Relaxed structures: P63/mmc Ti2AlN(0001) on Fd-3m ZnAl2O4(111)

8 cells of Ti2AlN(0001) on 2 of ZnAl2O4(111), with [11-20] along [1-10]; the film is strained by −4.2% and −4.2% in the plane and +2.5% along its normal. The learned potential PET-MAD placed the film on the substrate, for up to three pairs of terminations. DFT then relaxed up to 6 Å on each side of the interface, with the rest of the substrate held and the rest of the film rigid, and the same atoms of each slab alone.

The strained slab of P63/mmc Ti2AlN(0001) alone (16 Al, 16 N and 32 Ti atoms), relaxed in r2SCAN+rVV10:
64
Lattice="-2.85 4.9364 0 -8.5501 -4.9364 0 0 0 25.6" pbc="T T F"
Ti -7.131 -4.112 7.014
Ti -8.556 -1.643 7.014
Ti -5.706 -1.643 7.014
Ti -2.856 -1.643 7.014
Ti -7.131 0.825 7.014
Ti -4.281 0.825 7.014
Ti -1.431 0.825 7.014
Ti -2.856 3.293 7.014
N -8.558 -3.29 8.197
N -5.708 -3.29 8.197
N -9.983 -0.822 8.197
N -7.133 -0.822 8.197
N -4.283 -0.822 8.197
N -1.433 -0.822 8.197
N -5.708 1.647 8.197
N -2.858 1.647 8.197
Ti -7.135 -2.468 9.4
Ti -4.285 -2.468 9.4
Ti -8.56 0 9.4
Ti -5.71 0 9.4
Ti -2.86 0 9.4
Ti -0.01 0 9.4
Ti -4.285 2.468 9.4
Ti -1.435 2.468 9.4
Al -7.132 -4.111 11.678
Al -8.557 -1.643 11.678
Al -5.707 -1.643 11.678
Al -2.857 -1.643 11.678
Al -7.132 0.825 11.678
Al -4.282 0.825 11.678
Al -1.432 0.825 11.678
Al -2.857 3.293 11.678
Ti -7.13 -2.466 13.924
Ti -4.28 -2.466 13.924
Ti -8.555 0.002 13.924
Ti -5.705 0.002 13.924
Ti -2.855 0.002 13.924
Ti -0.005 0.002 13.924
Ti -4.28 2.47 13.924
Ti -1.43 2.47 13.924
N -8.555 -3.288 15.127
N -5.705 -3.288 15.127
N -9.98 -0.82 15.127
N -7.13 -0.82 15.127
N -4.28 -0.82 15.127
N -1.43 -0.82 15.127
N -5.705 1.648 15.127
N -2.855 1.648 15.127
Ti -7.128 -4.111 16.332
Ti -8.553 -1.643 16.332
Ti -5.703 -1.643 16.332
Ti -2.853 -1.643 16.332
Ti -7.128 0.825 16.332
Ti -4.278 0.825 16.332
Ti -1.428 0.825 16.332
Ti -2.853 3.293 16.332
Al -8.55 -4.931 18.591
Al -9.975 -2.463 18.591
Al -7.125 -2.463 18.591
Al -4.275 -2.463 18.591
Al -8.55 0.005 18.591
Al -5.7 0.005 18.591
Al -2.85 0.005 18.591
Al -4.275 2.473 18.591
